Relaxed crystal structures

InN (Fm-3m), relaxed in HSE06:
{"group": "Fm-3m", "cell": {"a": 4.637}, "sites": [["In", "4a", 0, 0, 0], ["N", "4b", 0.5, 0.5, 0.5]]}

AgIn3As2Se2 (P-4m2), relaxed in HSE06:
{"group": "P-4m2", "cell": {"a": 4.284, "c": 12.376}, "sites": [["Ag", "1a", 0, 0, 0], ["In", "1d", 0, 0, 0.5], ["In", "2f", 0.5, 0.5, 0.2522], ["As", "2g", 0, 0.5, 0.3758], ["Se", "2g", 0, 0.5, 0.8711]]}
